Relaxed crystal structures

TlSmSe2 (R-3m), relaxed in r2SCAN+rVV10:
{"group": "R-3m", "cell": {"a": 4.228, "c": 23.047}, "sites": [["Tl", "3a", 0, 0, 0], ["Sm", "3b", 0, 0, 0.5], ["Se", "6c", 0, 0, 0.2369]]}

Tl7Sm6InSe14 (R-3), relaxed in r2SCAN+rVV10:
{"group": "R-3", "cell": {"a": 11.113, "c": 23.069}, "sites": [["Tl", "3a", 0, 0, 0], ["Tl", "18f", 0.2896, 0.862, 0.0011], ["In", "3b", 0, 0, 0.5], ["Sm", "18f", 0.2838, 0.8568, 0.4994], ["Se", "6c", 0, 0, 0.2378], ["Se", "18f", 0.2267, 0.0433, 0.5692], ["Se", "18f", 0.5223, 0.9048, 0.57]]}

Tl7Sm6GaSe14 (R-3), relaxed in r2SCAN+rVV10:
{"group": "R-3", "cell": {"a": 11.055, "c": 23.033}, "sites": [["Tl", "3a", 0, 0, 0], ["Tl", "18f", 0.2934, 0.8656, 0.0019], ["Ga", "3b", 0, 0, 0.5], ["Sm", "18f", 0.2821, 0.8563, 0.4991], ["Se", "6c", 0, 0, 0.2386], ["Se", "18f", 0.2153, 0.0394, 0.5669], ["Se", "18f", 0.5209, 0.9054, 0.57]]}

Tl7Sm6SnSe14 (R-3), relaxed in r2SCAN+rVV10:
{"group": "R-3", "cell": {"a": 11.158, "c": 46.074}, "sites": [["Sn", "3a", 0, 0, 0], ["Sn", "3b", 0, 0, 0.5], ["Sm", "18f", 0.2861, 0.8569, 0], ["Sm", "18f", 0.2842, 0.8568, 0.5003], ["Tl", "6c", 0, 0, 0.2498], ["Tl", "18f", 0.2896, 0.8606, 0.248], ["Tl", "18f", 0.2854, 0.8577, 0.7513], ["Se", "6c", 0, 0, 0.1313], ["Se", "6c", 0, 0, 0.6314], ["Se", "18f", 0.2232, 0.0448, 0.9663], ["Se", "18f", 0.2418, 0.0464, 0.4641], ["Se", "18f", 0.5229, 0.9057, 0.9649], ["Se", "18f", 0.5239, 0.9038, 0.4649]]}

Tl11Sm11In2Se24 (P-3m1), relaxed in r2SCAN+rVV10:
{"group": "P-3m1", "cell": {"a": 8.419, "c": 23.048}, "sites": [["In", "1a", 0, 0, 0], ["Tl", "3e", 0.5, 0, 0], ["In", "1b", 0, 0, 0.5], ["Sm", "3f", 0.5, 0, 0.5], ["Tl", "2d", "1/3", "2/3", 0.3329], ["Tl", "6i", 0.8339, 0.1661, 0.3345], ["Sm", "2d", "1/3", "2/3", 0.8331], ["Sm", "6i", 0.8334, 0.1666, 0.8331], ["Se", "2c", 0, 0, 0.2373], ["Se", "6i", 0.4996, 0.5004, 0.2375], ["Se", "2d", "1/3", "2/3", 0.5701], ["Se", "6i", 0.8392, 0.1608, 0.5687], ["Se", "2d", "1/3", "2/3", 0.0963], ["Se", "6i", 0.8338, 0.1662, 0.0961]]}

Tl8Sm7InSe16 (R-3m), relaxed in r2SCAN+rVV10:
{"group": "R-3m", "cell": {"a": 8.409, "c": 46.12}, "sites": [["In", "3a", 0, 0, 0], ["Sm", "9e", 0.5, 0, 0], ["Sm", "3b", 0, 0, 0.5], ["Sm", "9d", 0.5, 0, 0.5], ["Tl", "6c", 0, 0, 0.2497], ["Tl", "18h", 0.5005, 0.4995, 0.2505], ["Se", "6c", 0, 0, 0.1314], ["Se", "18h", 0.5003, 0.4997, 0.1313], ["Se", "6c", 0, 0, 0.3684], ["Se", "18h", 0.5059, 0.4941, 0.3677]]}

Tl8Sm7InSe16 (C2/m), no spin, relaxed in r2SCAN+rVV10:
{"group": "C2/m", "cell": {"a": 16.128, "b": 8.411, "c": 14.556, "beta": 107.53}, "sites": [["Tl", "4e", 0.25, 0.25, 0], ["Tl", "4f", 0.25, 0.25, 0.5], ["Tl", "4i", 0.2503, 0, 0.744], ["Tl", "4i", 0.2516, 0, 0.2516], ["Sm", "2a", 0, 0, 0], ["Sm", "2b", 0, 0.5, 0], ["Sm", "2c", 0, 0, 0.5], ["Sm", "8j", 0.0002, 0.2508, 0.7486], ["In", "2d", 0, 0.5, 0.5], ["Se", "4i", 0.1054, 0, 0.3686], ["Se", "4i", 0.1063, 0, 0.8673], ["Se", "4i", 0.3943, 0, 0.1315], ["Se", "4i", 0.3973, 0, 0.6252], ["Se", "8j", 0.1033, 0.259, 0.6142], ["Se", "8j", 0.1059, 0.2508, 0.1196]]}

Tl8Sm7InSe16 (P2/m), no spin, relaxed in r2SCAN+rVV10:
{"group": "P2/m", "cell": {"a": 12.386, "b": 8.412, "c": 9.094, "beta": 96.16}, "sites": [["In", "1a", 0, 0, 0], ["Sm", "1h", 0.5, 0.5, 0.5], ["Sm", "1g", 0.5, 0, 0.5], ["Sm", "1b", 0, 0.5, 0], ["Sm", "4o", 0.2484, 0.2491, 0.249], ["Tl", "4o", 0.2493, 0.2498, 0.751], ["Tl", "1c", 0, 0, 0.5], ["Tl", "1e", 0.5, 0.5, 0], ["Tl", "1d", 0.5, 0, 0], ["Tl", "1f", 0, 0.5, 0.5], ["Se", "2m", 0.2628, 0, 0.474], ["Se", "2n", 0.7631, 0.5, 0.9742], ["Se", "2m", 0.7716, 0, 0.9783], ["Se", "4o", 0.0106, 0.2418, 0.2182], ["Se", "2n", 0.2619, 0.5, 0.4726], ["Se", "4o", 0.5141, 0.7503, 0.7248]]}

Tl15Sm15In2Se32 (R-3m), no spin, relaxed in r2SCAN+rVV10:
{"group": "R-3m", "cell": {"a": 16.856, "c": 23.061}, "sites": [["In", "3a", 0, 0, 0], ["Sm", "18f", 0.2489, 0, 0], ["Sm", "9e", 0.5, 0, 0], ["Sm", "18h", 0.25, 0.75, -0.0002], ["In", "3b", 0, 0, 0.5], ["Tl", "18g", 0.2496, 0, 0.5], ["Tl", "9d", 0.5, 0, 0.5], ["Tl", "18h", 0.2501, 0.7499, 0.5007], ["Se", "6c", 0, 0, 0.2628], ["Se", "36i", 0.2509, 0.0005, 0.263], ["Se", "18h", 0.5, 0.5, 0.2631], ["Se", "18h", 0.2504, 0.7496, 0.2628], ["Se", "18h", 0.7467, 0.2533, 0.2643]]}

Tl8Sm7InSe16 (C2/m), no spin, relaxed in r2SCAN+rVV10:
{"group": "C2/m", "cell": {"a": 14.555, "b": 16.829, "c": 8.063, "beta": 107.48}, "sites": [["Tl", "4e", 0.25, 0.25, 0], ["Tl", "4g", 0, 0.1248, 0], ["Tl", "4g", 0, 0.3748, 0], ["Tl", "4i", 0.2549, 0, 0.0039], ["Sm", "2c", 0, 0, 0.5], ["Sm", "4h", 0, 0.2505, 0.5], ["Sm", "8j", 0.2487, 0.3754, 0.5001], ["In", "2d", 0, 0.5, 0.5], ["Se", "4i", 0.1321, 0, 0.2875], ["Se", "4i", 0.3759, 0, 0.7052], ["Se", "8j", 0.1146, 0.379, 0.7073], ["Se", "8j", 0.1192, 0.125, 0.711], ["Se", "8j", 0.1321, 0.2494, 0.2891]]}

Tl8Sm7InSe16 (C2/m), relaxed in r2SCAN+rVV10:
{"group": "C2/m", "cell": {"a": 16.128, "b": 8.411, "c": 14.557, "beta": 107.53}, "sites": [["Tl", "4e", 0.25, 0.25, 0], ["Tl", "4f", 0.25, 0.25, 0.5], ["Tl", "4i", 0.2503, 0, 0.7441], ["Tl", "4i", 0.2516, 0, 0.2515], ["Sm", "2a", 0, 0, 0], ["Sm", "2b", 0, 0.5, 0], ["Sm", "2c", 0, 0, 0.5], ["Sm", "8j", 0.0003, 0.2508, 0.7486], ["In", "2d", 0, 0.5, 0.5], ["Se", "4i", 0.1054, 0, 0.3686], ["Se", "4i", 0.1063, 0, 0.8673], ["Se", "4i", 0.3943, 0, 0.1315], ["Se", "4i", 0.3973, 0, 0.6252], ["Se", "8j", 0.1033, 0.259, 0.6142], ["Se", "8j", 0.1059, 0.2508, 0.1196]]}
